Relaxed surfaces of Sr2Pd2Si (C2/c)

Miller indices refer to the conventional cell with roughly a = 10.1 Å, b = 6.0 Å, c = 8.1 Å, beta = 101.4°. A slab's termination, or an adsorbate's site, needn't be the most stable one. Unless it was free, the lattice is the bulk crystal's, which may come from another functional.

A (110) slab (8 Pd, 4 Si and 8 Sr atoms), relaxed in r2SCAN:
20
Lattice="5.8287 0 0 -1.3866 7.9209 0 0 0 25.2622" pbc="T T F"
Sr 1.546 1.221 7.785
Sr -0.057 5.041 8.739
Pd 2.98 3.674 8.986
Si 4.24 1.733 9.707
Pd 4.297 7.68 9.977
Pd 1.512 7.585 10.082
Si 2.955 5.621 10.466
Sr 1.347 2.381 11.239
Pd 4.288 3.614 11.395
Sr -0.072 6.224 12.421
Sr 4.267 0.633 12.841
Pd -0.093 3.244 13.867
Sr 2.849 4.476 14.024
Si 1.24 1.236 14.796
Pd 1.297 7.193 15.18
Pd 4.34 7.098 15.285
Si -0.045 5.124 15.556
Pd 1.215 3.183 16.276
Sr 4.252 1.816 16.523
Sr 2.649 5.637 17.477

A (110) slab with O added as an adsorbate (1 O, 16 Pd, 8 Si and 16 Sr atoms), relaxed in r2SCAN with the first 20 atoms held:
41
Lattice="4.4421 7.9209 0 -7.2153 7.9209 0 0 0 25.2622" pbc="T T F"
Sr -5.669 9.142 6.535
Sr 0.16 9.142 6.535
Sr -0.057 5.041 7.489
Sr -1.443 12.962 7.489
Pd -2.849 3.674 7.736
Pd -4.235 11.595 7.736
Si -2.975 9.654 8.457
Si 2.854 9.654 8.457
Pd -1.531 7.68 8.727
Pd 4.297 7.68 8.727
Pd -4.317 7.585 8.832
Pd 1.512 7.585 8.832
Si -2.873 5.621 9.216
Si 2.955 5.621 9.216
Sr -5.869 10.302 9.989
Sr -0.04 10.302 9.989
Pd -1.54 3.614 10.145
Pd -2.927 11.535 10.145
Sr -0.072 6.224 11.171
Sr -1.459 14.145 11.171
Sr 2.83 8.539 11.63
Sr -2.976 8.557 11.578
Pd -0.032 3.197 12.552
Pd -1.485 11.166 12.591
Sr -4.363 12.402 12.765
Sr -2.943 4.436 12.881
Si -6.008 9.073 13.469
Si -0.084 9.187 13.502
Pd -4.559 7.128 13.923
Pd -1.569 7.246 13.908
Pd 1.184 7.056 14.047
Pd -2.92 14.986 14.026
Si -1.463 13.018 14.299
Si -0.055 4.918 14.352
Pd 1.399 3.066 14.947
O -1.493 4.414 15.111
Pd -0.328 11.043 15.063
Sr -1.569 1.923 15.281
Sr -2.982 9.65 15.289
Sr -3.222 5.523 16.25
Sr 2.794 5.591 16.248

A (110) slab with O added as an adsorbate (1 O, 16 Pd, 8 Si and 16 Sr atoms), relaxed in r2SCAN with the first 20 atoms held:
41
Lattice="4.4421 7.9209 0 -7.2153 7.9209 0 0 0 25.2622" pbc="T T F"
Sr -5.669 9.142 6.535
Sr 0.16 9.142 6.535
Sr -0.057 5.041 7.489
Sr -1.443 12.962 7.489
Pd -2.849 3.674 7.736
Pd -4.235 11.595 7.736
Si -2.975 9.654 8.457
Si 2.854 9.654 8.457
Pd -1.531 7.68 8.727
Pd 4.297 7.68 8.727
Pd -4.317 7.585 8.832
Pd 1.512 7.585 8.832
Si -2.873 5.621 9.216
Si 2.955 5.621 9.216
Sr -5.869 10.302 9.989
Sr -0.04 10.302 9.989
Pd -1.54 3.614 10.145
Pd -2.927 11.535 10.145
Sr -0.072 6.224 11.171
Sr -1.459 14.145 11.171
Sr 2.858 8.527 11.585
Sr -2.951 8.579 11.635
Pd -0.133 3.235 12.632
Pd -1.472 11.185 12.616
Sr -2.978 4.49 12.76
Sr -4.346 12.365 12.851
Si -6.042 9.131 13.454
Si -0.131 9.131 13.536
Pd 1.306 7.138 13.943
Pd -4.525 7.226 13.941
Pd -1.474 7.09 14.025
Pd -2.862 14.996 14.021
Si -0.063 5.103 14.299
Si -1.377 13.069 14.318
Pd 1.185 3.122 14.968
Pd -0.115 11.102 14.986
Sr -1.592 1.777 15.242
Sr -2.923 9.806 15.467
Sr -3.141 5.629 16.219
O -4.41 11.291 16.3
Sr 2.79 5.561 16.367

A (110) slab with CO added as an adsorbate (1 C, 1 O, 16 Pd, 8 Si and 16 Sr atoms), relaxed in r2SCAN with the first 20 atoms held:
42
Lattice="4.4421 7.9209 0 -7.2153 7.9209 0 0 0 25.2622" pbc="T T F"
Sr -5.669 9.142 6.535
Sr 0.16 9.142 6.535
Sr -0.057 5.041 7.489
Sr -1.443 12.962 7.489
Pd -2.849 3.674 7.736
Pd -4.235 11.595 7.736
Si -2.975 9.654 8.457
Si 2.854 9.654 8.457
Pd -1.531 7.68 8.727
Pd 4.297 7.68 8.727
Pd -4.317 7.585 8.832
Pd 1.512 7.585 8.832
Si -2.873 5.621 9.216
Si 2.955 5.621 9.216
Sr -5.869 10.302 9.989
Sr -0.04 10.302 9.989
Pd -1.54 3.614 10.145
Pd -2.927 11.535 10.145
Sr -0.072 6.224 11.171
Sr -1.459 14.145 11.171
Sr -2.96 8.566 11.585
Sr 2.904 8.587 11.636
Pd -1.491 11.181 12.591
Pd -0.124 3.305 12.663
Sr -3.02 4.462 12.725
Sr -4.377 12.371 12.77
Si -5.861 9.041 13.475
Si -0.103 9.209 13.476
Pd -1.508 7.17 13.941
Pd 1.286 7.179 13.949
Pd -4.459 7.084 13.966
Pd -2.834 14.994 14.051
Si -0.13 5.205 14.322
Si -1.447 13.023 14.358
Pd 1.265 2.979 15.007
Pd -0.187 11.097 15.007
Sr -2.913 9.636 15.291
Sr -1.607 1.767 15.389
C -0.129 4.217 15.92
Sr 2.612 5.52 16.2
Sr -2.834 5.373 16.282
O -1.027 3.818 16.794

A (110) slab with CO added as an adsorbate (1 C, 1 O, 16 Pd, 8 Si and 16 Sr atoms), relaxed in r2SCAN with the first 20 atoms held:
42
Lattice="4.4421 7.9209 0 -7.2153 7.9209 0 0 0 25.2622" pbc="T T F"
Sr -5.669 9.142 6.535
Sr 0.16 9.142 6.535
Sr -0.057 5.041 7.489
Sr -1.443 12.962 7.489
Pd -2.849 3.674 7.736
Pd -4.235 11.595 7.736
Si -2.975 9.654 8.457
Si 2.854 9.654 8.457
Pd -1.531 7.68 8.727
Pd 4.297 7.68 8.727
Pd -4.317 7.585 8.832
Pd 1.512 7.585 8.832
Si -2.873 5.621 9.216
Si 2.955 5.621 9.216
Sr -5.869 10.302 9.989
Sr -0.04 10.302 9.989
Pd -1.54 3.614 10.145
Pd -2.927 11.535 10.145
Sr -0.072 6.224 11.171
Sr -1.459 14.145 11.171
Sr -2.955 8.544 11.594
Sr 2.873 8.579 11.61
Pd -1.509 11.172 12.606
Pd -0.056 3.233 12.719
Sr -4.389 12.394 12.75
Sr -2.973 4.445 12.796
Si -6.015 9.143 13.543
Si -0.176 9.162 13.509
Pd -4.577 7.189 13.915
Pd 1.278 7.175 13.935
Pd -1.5 7.098 14.028
Pd -2.915 15.002 14.024
Si -0.103 5.136 14.279
Si -1.461 13.027 14.327
Pd -0.193 11.089 15.02
Pd 1.097 3.112 15.18
Sr -2.947 9.692 15.287
Sr 2.734 9.633 15.363
Sr -3.221 5.638 16.216
Sr 2.696 5.625 16.191
C -5.241 10.611 16.793
O -4.336 10.242 17.492

A (110) slab (16 Pd, 8 Si and 16 Sr atoms), relaxed in r2SCAN with the first 20 atoms held:
40
Lattice="4.4421 7.9209 0 -7.2153 7.9209 0 0 0 25.2622" pbc="T T F"
Sr -5.669 9.142 6.535
Sr 0.16 9.142 6.535
Sr -0.057 5.041 7.489
Sr -1.443 12.962 7.489
Pd -2.849 3.674 7.736
Pd -4.235 11.595 7.736
Si -2.975 9.654 8.457
Si 2.854 9.654 8.457
Pd -1.531 7.68 8.727
Pd 4.297 7.68 8.727
Pd -4.317 7.585 8.832
Pd 1.512 7.585 8.832
Si -2.873 5.621 9.216
Si 2.955 5.621 9.216
Sr -5.869 10.302 9.989
Sr -0.04 10.302 9.989
Pd -1.54 3.614 10.145
Pd -2.927 11.535 10.145
Sr -0.072 6.224 11.171
Sr -1.459 14.145 11.171
Sr -2.95 8.554 11.598
Sr 2.879 8.554 11.597
Pd -0.1 3.245 12.614
Pd -1.486 11.168 12.616
Sr -2.984 4.472 12.776
Sr -4.369 12.392 12.778
Si -5.982 9.16 13.551
Si -0.152 9.16 13.556
Pd -4.538 7.195 13.935
Pd 1.296 7.193 13.936
Pd -1.488 7.101 14.036
Pd -2.879 15.021 14.035
Si -0.054 5.124 14.312
Si -1.439 13.046 14.315
Pd 1.208 3.184 15.031
Pd -0.18 11.106 15.032
Sr -1.582 1.813 15.286
Sr -2.972 9.735 15.288
Sr -3.174 5.633 16.229
Sr 2.647 5.635 16.232

A (110) slab with H added as an adsorbate (1 H, 8 Pd, 4 Si and 8 Sr atoms), relaxed in RPBE with the first 13 atoms held:
21
Lattice="5.9713 0 0 -1.3711 8.0144 0 0 0 25.4702" pbc="T T F"
Sr 1.637 1.228 6.541
Sr -0.023 5.106 7.529
Pd 3.069 3.725 7.759
Si 4.34 1.76 8.518
Pd 4.445 7.778 8.759
Pd 1.612 7.669 8.884
Si 3.085 5.691 9.279
Sr 1.383 2.405 10.055
Pd 4.409 3.663 10.213
Sr -0.028 6.294 11.261
Sr 4.375 0.655 11.709
Pd -0.062 3.287 12.757
Sr 2.964 4.545 12.915
Si 1.254 1.301 13.7
Pd 1.351 7.304 14.007
Pd 4.518 7.201 14.117
Si 0.017 5.213 14.446
Pd 1.22 3.25 15.223
Sr 4.325 1.692 15.719
Sr 2.763 5.931 16.491
H 4.25 0.052 17.438

A (110) slab with H added as an adsorbate (1 H, 8 Pd, 4 Si and 8 Sr atoms), relaxed in RPBE with the first 13 atoms held:
21
Lattice="5.9713 0 0 -1.3711 8.0144 0 0 0 25.4702" pbc="T T F"
Sr 1.637 1.228 6.541
Sr -0.023 5.106 7.529
Pd 3.069 3.725 7.759
Si 4.34 1.76 8.518
Pd 4.445 7.778 8.759
Pd 1.612 7.669 8.884
Si 3.085 5.691 9.279
Sr 1.383 2.405 10.055
Pd 4.409 3.663 10.213
Sr -0.028 6.294 11.261
Sr 4.375 0.655 11.709
Pd -0.062 3.287 12.757
Sr 2.964 4.545 12.915
Si 1.213 1.233 13.6
Pd 1.312 7.282 14.073
Pd 4.466 7.178 14.198
Si -0.056 5.169 14.432
Pd 1.291 3.189 15.193
Sr 4.339 1.826 15.414
Sr 2.691 5.743 16.394
H 2.351 3.202 16.561

A (110) slab with OH added as an adsorbate (1 H, 1 O, 8 Pd, 4 Si and 8 Sr atoms), relaxed in RPBE with the first 13 atoms held:
22
Lattice="5.9713 0 0 -1.3711 8.0144 0 0 0 25.4702" pbc="T T F"
Sr 1.637 1.228 6.541
Sr -0.023 5.106 7.529
Pd 3.069 3.725 7.759
Si 4.34 1.76 8.518
Pd 4.445 7.778 8.759
Pd 1.612 7.669 8.884
Si 3.085 5.691 9.279
Sr 1.383 2.405 10.055
Pd 4.409 3.663 10.213
Sr -0.028 6.294 11.261
Sr 4.375 0.655 11.709
Pd -0.062 3.287 12.757
Sr 2.964 4.545 12.915
Si 1.247 1.302 13.697
Pd 1.344 7.3 13.995
Pd 4.514 7.199 14.106
Si 0.017 5.211 14.443
Pd 1.198 3.246 15.229
Sr 4.3 1.669 15.742
Sr 2.761 5.929 16.499
O 4.161 0.051 17.541
H 3.981 0.315 18.455

A (110) slab (8 Pd, 4 Si and 8 Sr atoms), relaxed in RPBE with the first 13 atoms held:
20
Lattice="5.9713 0 0 -1.3711 8.0144 0 0 0 25.4702" pbc="T T F"
Sr 1.637 1.228 6.541
Sr -0.023 5.106 7.529
Pd 3.069 3.725 7.759
Si 4.34 1.76 8.518
Pd 4.445 7.778 8.759
Pd 1.612 7.669 8.884
Si 3.085 5.691 9.279
Sr 1.383 2.405 10.055
Pd 4.409 3.663 10.213
Sr -0.028 6.294 11.261
Sr 4.375 0.655 11.709
Pd -0.062 3.287 12.757
Sr 2.964 4.545 12.915
Si 1.248 1.258 13.696
Pd 1.36 7.298 14.091
Pd 4.5 7.184 14.213
Si 0.001 5.189 14.452
Pd 1.261 3.213 15.214
Sr 4.371 1.832 15.474
Sr 2.712 5.697 16.429

A (110) slab with Sr2 beyond the crystal's formula (8 Pd, 4 Si and 10 Sr atoms), relaxed in r2SCAN:
22
Lattice="5.8287 0 0 -1.3866 7.9209 0 0 0 25.8955" pbc="T T F"
Sr 2.884 6.583 7.706
Sr 1.436 1.494 7.99
Pd 2.974 3.845 9.304
Sr -0.036 4.984 9.325
Si 4.231 1.816 9.933
Pd 4.315 7.76 10.221
Pd 1.478 7.675 10.323
Si 2.954 5.7 10.922
Sr 1.364 2.354 11.585
Pd 4.288 3.59 11.717
Sr -0.082 6.265 12.822
Sr 4.277 0.593 13.074
Pd -0.093 3.268 14.178
Sr 2.831 4.503 14.311
Si 1.242 1.157 14.974
Pd 1.33 7.103 15.573
Pd 4.322 7.018 15.675
Si -0.036 5.042 15.962
Sr 4.231 1.873 16.57
Pd 1.221 3.012 16.591
Sr 2.759 5.364 17.906
Sr 1.311 0.275 18.189

A (110) slab with Sr2 beyond the crystal's formula (16 Pd, 8 Si and 18 Sr atoms), relaxed in r2SCAN:
42
Lattice="8.0414 0 0 2.0101 11.4828 0 0 0 25.8955" pbc="T T F"
Sr 7.091 1.752 7.711
Sr 2.821 9.47 7.997
Sr 2.205 4.273 8.058
Sr 6.109 5.15 9.001
Sr 6.917 10.49 9.082
Pd 4.27 2.154 9.238
Pd 5.111 7.911 9.348
Si 2.058 1.3 9.923
Si 3.012 6.973 10.095
Pd 7.906 0.152 10.194
Pd 8.287 2.975 10.3
Pd 8.86 5.917 10.341
Pd 9.244 8.669 10.463
Si 6.082 1.8 10.835
Si 7.052 7.626 10.868
Sr 3.188 3.981 11.531
Sr 4.109 9.781 11.533
Pd 3.829 0.904 11.664
Pd 4.849 6.648 11.752
Sr 7.149 4.725 12.718
Sr 8.155 10.484 12.786
Sr 0.891 1.426 13.109
Sr 1.897 7.185 13.177
Pd 4.197 5.262 14.144
Pd 5.218 11.005 14.231
Sr 4.937 2.129 14.362
Sr 5.859 7.929 14.364
Si 1.994 4.283 15.028
Si 2.964 10.11 15.06
Pd 7.844 3.241 15.432
Pd 8.227 5.992 15.554
Pd 8.801 8.935 15.596
Pd 7.171 0.275 15.702
Si 6.034 4.937 15.801
Si 6.989 10.609 15.973
Pd 3.935 3.998 16.548
Pd 4.777 9.755 16.657
Sr 2.129 1.42 16.814
Sr 2.938 6.76 16.895
Sr 6.841 7.637 17.837
Sr 6.225 2.439 17.899
Sr 1.956 10.158 18.184

A (110) slab with Sr6 beyond the crystal's formula (16 Pd, 8 Si and 22 Sr atoms), relaxed in r2SCAN:
46
Lattice="8.0414 0 0 2.0101 11.4828 0 0 0 28.3872" pbc="T T F"
Sr 3.427 4.166 7.675
Sr 7.599 10.705 8.725
Sr 7.331 4.731 8.961
Sr 1.068 1.116 9.208
Sr 2.132 7.489 9.305
Pd 4.285 5.204 10.407
Sr 5.926 7.908 10.5
Pd 5.192 10.893 10.54
Sr 4.975 2.221 10.644
Si 2.073 4.377 11.1
Si 3.03 10.017 11.293
Pd 7.934 3.214 11.503
Pd 8.822 9.001 11.52
Pd 7.28 0.257 11.602
Pd 8.309 6.039 11.6
Si 6.108 4.92 12.137
Si 7.061 10.68 12.109
Sr 2.093 1.352 12.796
Sr 3.103 7.049 12.836
Pd 3.829 4.017 12.904
Pd 4.823 9.708 12.982
Sr 7.177 7.815 14.031
Sr 6.171 2.098 14.08
Sr 0.865 4.497 14.308
Sr 1.869 10.262 14.356
Pd 4.224 8.37 15.405
Pd 3.207 2.578 15.483
Sr 4.943 5.243 15.591
Sr 5.943 11.028 15.551
Si 0.929 1.675 16.25
Si 1.986 7.398 16.278
Pd 6.769 0.556 16.787
Pd 7.798 6.338 16.785
Pd 7.143 3.381 16.885
Pd 8.266 9.077 16.867
Si 6.017 8.061 17.094
Si 4.964 2.218 17.287
Sr 2.061 4.374 17.743
Pd 3.854 7.184 17.847
Sr 3.12 10.169 17.887
Pd 2.751 1.391 17.98
Sr 6.914 10.589 19.082
Sr 5.968 5.479 19.18
Sr 7.747 1.864 19.426
Sr 1.448 7.372 19.662
Sr 3.609 2.429 20.712

A (110) slab (12 Pd, 6 Si and 12 Sr atoms), relaxed in r2SCAN:
30
Lattice="5.8287 0 0 -1.3866 7.9209 0 0 0 30.3516" pbc="T T F"
Sr 1.536 1.234 7.781
Sr -0.063 5.042 8.716
Pd 2.985 3.674 8.991
Si 4.241 1.735 9.69
Pd 4.294 7.674 9.961
Pd 1.504 7.583 10.059
Si 2.949 5.617 10.468
Sr 1.343 2.388 11.242
Pd 4.28 3.606 11.42
Sr -0.071 6.189 12.394
Sr 4.274 0.619 12.771
Pd -0.066 3.259 13.946
Sr 2.836 4.499 14.052
Si 1.196 1.225 14.703
Pd 1.272 7.17 15.128
Pd 4.327 7.076 15.223
Si -0.039 5.101 15.648
Sr 4.15 1.827 16.3
Pd 1.223 3.066 16.405
Sr 2.712 5.706 17.581
Sr 1.228 0.137 17.958
Pd 2.706 2.72 18.932
Sr -0.186 3.938 19.109
Si 4.037 0.708 19.884
Pd 4.096 6.664 20.292
Pd 1.305 6.572 20.39
Si 2.745 4.591 20.661
Pd 4.001 2.651 21.36
Sr 1.22 1.284 21.636
Sr -0.378 5.091 22.571

A (110) slab with Pd2Sr6 beyond the crystal's formula (18 Pd, 8 Si and 22 Sr atoms), relaxed in r2SCAN:
48
Lattice="5.8287 0 0 -2.7731 15.8418 0 0 0 28.3872" pbc="T T F"
Sr 1.323 2.771 7.393
Pd 4.329 3.587 8.152
Sr -0.189 6.236 8.927
Sr -1.537 13.964 8.942
Sr 4.195 0.791 9.265
Sr 2.815 8.966 9.287
Pd 0.029 3.29 10.395
Sr 2.824 4.533 10.566
Pd -1.429 11.231 10.588
Sr 1.369 12.378 10.63
Si 1.228 1.251 11.114
Si -0.161 9.219 11.174
Pd 1.3 7.234 11.502
Pd -0.132 15.09 11.525
Pd 4.315 7.159 11.593
Pd 2.883 15.054 11.596
Si -0.056 5.147 12.129
Si -1.507 13.058 12.216
Sr 4.162 1.833 12.78
Pd 1.225 3.066 12.865
Sr 2.779 9.757 12.874
Pd -0.123 10.974 13.026
Sr 2.708 5.712 14.047
Sr 1.322 13.64 14.094
Sr 1.239 0.074 14.293
Sr -0.146 8.002 14.34
Pd 2.684 2.74 15.362
Sr -0.218 3.957 15.513
Pd 1.337 10.649 15.522
Sr -1.601 11.882 15.607
Si 4.069 0.656 16.171
Si 2.617 8.568 16.258
Pd 4.076 6.556 16.795
Pd 2.735 14.503 16.792
Pd 1.261 6.481 16.885
Pd -0.08 14.467 16.862
Si 2.722 4.495 17.213
Si 1.334 12.463 17.273
Sr 1.192 1.336 17.757
Pd 3.991 2.484 17.799
Sr -0.262 9.182 17.821
Pd 2.532 10.424 17.992
Sr -0.254 4.749 19.101
Sr -1.634 12.924 19.122
Sr 1.325 15.592 19.445
Sr 2.751 7.479 19.46
Pd -1.768 10.127 20.235
Sr 1.239 10.944 20.995

A (110) slab with Pd2Sr2 beyond the crystal's formula (18 Pd, 8 Si and 18 Sr atoms), relaxed in r2SCAN:
44
Lattice="8.0414 0 0 2.0101 11.4828 0 0 0 25.8955" pbc="T T F"
Sr 7.228 1.66 7.723
Sr 2.456 9.136 7.892
Sr 2.073 4.475 8.048
Pd 7.654 7.578 8.443
Sr 6.039 5.025 8.967
Sr 6.79 10.526 8.988
Pd 4.24 2.159 9.208
Pd 5.013 7.821 9.228
Si 2.039 1.316 9.922
Pd 7.878 0.132 10.192
Si 2.996 6.953 10.165
Pd 8.269 2.949 10.32
Pd 8.866 5.872 10.397
Pd 9.228 8.671 10.536
Si 6.057 1.792 10.79
Si 7.011 7.597 10.784
Sr 3.191 3.961 11.547
Sr 4.098 9.775 11.453
Pd 3.826 0.92 11.665
Pd 4.881 6.648 11.732
Sr 7.145 4.699 12.701
Sr 8.132 10.519 12.771
Sr 0.915 1.391 13.124
Sr 1.901 7.21 13.195
Pd 4.165 5.261 14.164
Pd 5.22 10.99 14.23
Sr 5.855 7.949 14.348
Sr 4.948 2.135 14.443
Si 2.035 4.313 15.111
Si 2.99 10.118 15.105
Pd 7.86 3.239 15.359
Pd 8.222 6.037 15.499
Pd 8.819 8.961 15.575
Pd 7.2 0.294 15.704
Si 6.05 4.957 15.731
Si 7.008 10.594 15.973
Pd 4.033 4.089 16.667
Pd 4.807 9.751 16.687
Sr 2.257 1.384 16.908
Sr 3.007 6.885 16.928
Pd 1.392 4.331 17.453
Sr 6.974 7.435 17.847
Sr 6.591 2.774 18.003
Sr 1.819 10.249 18.173

A (110) slab with Pd2Sr8 beyond the crystal's formula (18 Pd, 8 Si and 24 Sr atoms), relaxed in r2SCAN:
50
Lattice="5.8287 0 0 -2.7731 15.8418 0 0 0 32.9494" pbc="T T F"
Sr 0.729 6.057 8.187
Sr 4.197 3.136 9.622
Pd 1.415 4.14 10.272
Sr 3.031 6.754 11.246
Sr 1.47 14.476 11.248
Sr 1.344 1.321 11.518
Sr 0.156 9.44 11.524
Pd 3.038 3.812 12.619
Sr 0.068 5.055 12.79
Pd 1.605 11.752 12.917
Sr -1.435 12.869 12.913
Si 4.219 1.767 13.347
Si 2.892 9.745 13.518
Pd 4.385 7.786 13.812
Pd 2.883 15.61 13.794
Pd 1.562 7.672 13.914
Pd 0.064 15.562 13.864
Si 3.014 5.674 14.381
Si 1.529 13.588 14.533
Sr 1.356 2.35 15.022
Pd 4.243 3.593 15.098
Sr -0.006 10.296 15.173
Pd 2.923 11.516 15.353
Sr -0.083 6.234 16.298
Sr -1.462 14.168 16.391
Sr 4.27 0.61 16.558
Sr 2.892 8.545 16.652
Pd -0.114 3.262 17.596
Sr 2.814 4.483 17.776
Pd -1.434 11.185 17.851
Sr 1.452 12.429 17.927
Si 1.28 1.191 18.417
Si -0.206 9.104 18.569
Pd 1.246 7.106 19.035
Pd 4.252 6.992 19.138
Pd -0.028 15.058 19.086
Pd 2.981 15.01 19.156
Si -0.083 5.033 19.432
Si -1.411 13.011 19.602
Sr 4.243 1.909 20.037
Pd 1.204 3.026 20.033
Sr 2.74 9.723 20.159
Pd -0.229 10.967 20.331
Sr 2.653 5.338 21.425
Sr 1.465 13.457 21.432
Sr 1.338 0.302 21.702
Sr -0.222 8.025 21.703
Pd 1.393 10.638 22.678
Sr -1.389 11.642 23.327
Sr 2.079 8.721 24.763

A (110) slab with Pd8Sr12 beyond the crystal's formula (16 Pd, 4 Si and 20 Sr atoms), relaxed in r2SCAN:
40
Lattice="5.8287 0 0 -2.7731 15.8418 0 0 0 25.8955" pbc="T T F"
Sr 2.864 6.475 7.688
Sr 1.579 14.808 7.911
Sr 1.441 1.675 8.034
Sr 2.62 9.979 9.017
Pd 2.942 3.951 9.352
Sr -0.062 4.962 9.418
Sr -1.317 13.231 9.557
Si 4.286 1.998 9.939
Pd 4.351 7.546 10.23
Pd 2.804 0.075 10.316
Pd 5.763 0.086 10.295
Pd 1.349 7.519 10.276
Pd 1.477 13.519 10.863
Si 2.86 5.72 11.061
Sr -0.01 10.229 11.475
Sr 1.375 2.476 11.737
Pd 3.027 11.481 11.675
Pd 4.248 3.709 11.805
Sr -0.074 6.29 12.943
Sr -1.463 14.195 12.888
Sr 4.272 0.583 13.008
Sr 2.883 8.488 12.952
Pd -1.44 11.069 14.091
Pd -0.218 3.297 14.22
Sr 1.433 12.302 14.158
Sr 2.819 4.55 14.421
Si -0.052 9.059 14.834
Pd 1.331 1.259 15.032
Pd 1.459 7.259 15.62
Pd 0.004 14.703 15.58
Pd 2.874 14.692 15.601
Pd 4.287 7.232 15.665
Si -1.478 12.78 15.957
Sr 4.126 1.547 16.338
Sr 2.871 9.816 16.477
Pd -0.133 10.827 16.544
Sr 0.188 4.8 16.879
Sr 1.367 13.103 17.862
Sr -1.543 15.812 17.985
Sr -0.056 8.304 18.207

A (110) slab with Si2Sr8 beyond the crystal's formula (20 Pd, 12 Si and 28 Sr atoms), relaxed in r2SCAN:
60
Lattice="8.0414 0 0 2.0101 11.4828 0 0 0 30.985" pbc="T T F"
Sr 1.69 5.774 7.584
Sr 7.821 2.084 7.684
Sr 3.876 2.197 7.845
Sr 3.026 9.787 8.068
Sr 5.899 5.873 8.93
Sr 7.181 10.299 9.043
Si 1.9 1.119 9.944
Si 3.031 7.102 10.068
Pd 7.752 0.182 10.292
Pd 8.275 3.059 10.313
Pd 8.81 6.003 10.385
Pd 9.329 8.743 10.468
Si 6.062 1.953 10.592
Sr 3.174 4.08 11.234
Si 7.204 7.697 11.22
Pd 3.92 1.084 11.263
Sr 4.216 9.789 11.587
Pd 4.872 6.809 11.659
Sr 7.049 4.7 12.646
Sr 8.122 10.582 12.758
Sr 0.977 1.483 13.028
Sr 1.919 7.164 13.177
Pd 4.198 5.206 14.22
Sr 4.841 2.195 14.269
Pd 5.214 10.968 14.274
Sr 6.03 7.893 14.368
Si 2.999 10.095 15.03
Si 2.004 4.342 15.068
Pd 7.819 3.262 15.366
Pd 7.21 0.28 15.454
Pd 8.873 8.973 15.531
Pd 8.264 5.99 15.619
Si 6.037 4.91 15.917
Si 7.052 10.64 15.955
Sr 2.011 1.36 16.617
Sr 3.2 7.057 16.716
Pd 4.838 9.767 16.711
Pd 3.843 4.047 16.765
Sr 6.123 2.088 17.808
Sr 7.065 7.769 17.957
Sr 1.929 10.153 18.227
Sr 0.993 4.552 18.339
Pd 3.17 2.443 19.326
Sr 5.836 10.946 19.398
Pd 4.121 8.168 19.722
Si 0.837 1.556 19.765
Sr 4.867 5.172 19.751
Si 1.98 7.299 20.393
Pd 6.753 0.509 20.517
Pd 7.273 3.249 20.6
Pd 7.807 6.193 20.672
Pd 8.331 9.07 20.693
Si 5.01 2.15 20.917
Si 6.141 8.133 21.041
Sr 2.87 10.436 21.942
Sr 2.142 3.379 22.055
Sr 7.026 10.948 22.917
Sr 4.165 7.056 23.14
Sr 8.262 7.168 23.301
Sr 6.352 3.478 23.401

A (110) slab with Pd14Sr20 beyond the crystal's formula (22 Pd, 4 Si and 28 Sr atoms), relaxed in r2SCAN:
54
Lattice="8.0414 0 0 2.0101 11.4828 0 0 0 30.985" pbc="T T F"
Sr 1.619 4.699 7.536
Sr 3.081 8.316 8.312
Sr 7.423 9.52 8.875
Sr 2.135 1.046 8.965
Sr 6.185 5.811 9.186
Sr 6.089 1.853 9.602
Pd 8.502 3.444 10.084
Pd 9.021 6.131 10.053
Pd 1.975 11.218 10.289
Pd 1.539 8.68 10.643
Sr 3.148 4.179 11.273
Pd 7.147 7.759 11.379
Pd 3.803 0.919 11.633
Sr 4.422 9.623 11.575
Pd 4.826 6.56 11.974
Sr 7.255 4.85 12.687
Sr 8.096 10.495 12.695
Sr 0.96 1.412 12.843
Sr 1.997 7.259 13.237
Sr 4.877 2.218 14.234
Pd 4.182 5.183 14.245
Pd 5.196 10.961 14.246
Sr 6.028 7.895 14.47
Si 1.999 4.382 15.057
Si 3.017 10.046 15.061
Pd 7.841 3.252 15.316
Pd 7.233 0.256 15.406
Pd 8.85 8.996 15.579
Pd 8.241 6 15.668
Si 6.043 4.87 15.928
Si 7.035 10.689 15.924
Sr 2.013 1.357 16.515
Pd 3.859 4.069 16.74
Pd 4.855 9.774 16.739
Sr 3.165 7.034 16.751
Sr 6.044 1.993 17.748
Sr 7.081 7.84 18.142
Sr 0.787 4.402 18.298
Sr 1.955 10.24 18.29
Pd 3.215 2.692 19.011
Pd 4.239 8.333 19.352
Sr 5.629 11.112 19.41
Pd 0.894 1.493 19.606
Sr 4.894 5.073 19.712
Pd 6.503 0.572 20.342
Pd 8.077 9.517 20.696
Pd 7.062 3.121 20.932
Pd 7.581 5.808 20.901
Sr 1.952 7.399 21.383
Sr 1.856 3.441 21.799
Sr 5.906 8.206 22.02
Sr 2.628 11.215 22.11
Sr 4.96 0.936 22.673
Sr 6.423 4.553 23.449

A (11-3) slab (20 Pd, 10 Si and 20 Sr atoms), relaxed in r2SCAN+rVV10:
50
Lattice="5.7892 0 0 1.1256 16.4174 0 0 0 26.4097" pbc="T T F"
Sr 5.938 3.102 7.727
Sr 5.638 7.007 8.017
Pd 1.602 0.293 8.138
Sr 5.595 12.227 8.247
Si 3.022 4.818 8.261
Pd 1.389 9.574 8.642
Sr 5.533 16.035 8.582
Pd 4.186 9.599 8.7
Si 2.564 14.38 8.798
Pd 3.102 2.541 9.029
Pd 4.389 4.807 10.241
Sr 2.782 7.521 10.376
Si 5.705 9.328 10.515
Sr 2.679 11.385 10.581
Pd 4.068 14.089 10.705
Pd 1.188 14.1 10.804
Sr 1.441 0.538 10.991
Si 4.27 2.482 11.142
Sr 1.412 4.224 11.174
Pd 5.743 7.044 11.469
Pd 1.229 9.302 12.586
Sr 5.548 12.106 12.799
Si 2.68 13.901 12.8
Sr 5.428 15.844 12.95
Pd 2.878 2.246 13.243
Pd 5.681 2.22 13.166
Sr 4.256 5.039 13.459
Si 1.216 6.982 13.609
Sr 4.136 8.778 13.611
Pd 2.667 11.581 13.824
Pd 3.942 13.839 14.941
Sr 1.358 0.242 15.236
Si 4.289 1.983 15.268
Sr 1.329 3.928 15.418
Pd 2.708 6.783 15.606
Pd 5.617 6.794 15.705
Sr 1.217 9.498 15.828
Si 3.98 11.555 15.894
Sr 1.113 13.362 16.033
Pd 5.295 16.076 16.169
Pd 5.457 1.925 17.381
Si 1.331 6.503 17.612
Pd 5.499 11.285 17.71
Sr 4.151 4.849 17.828
Pd 2.507 11.309 17.768
Si 6.663 16.066 18.149
Sr 4.09 8.656 18.163
Pd 1.167 4.173 18.272
Sr 4.047 13.876 18.392
Sr 2.621 1.364 18.683
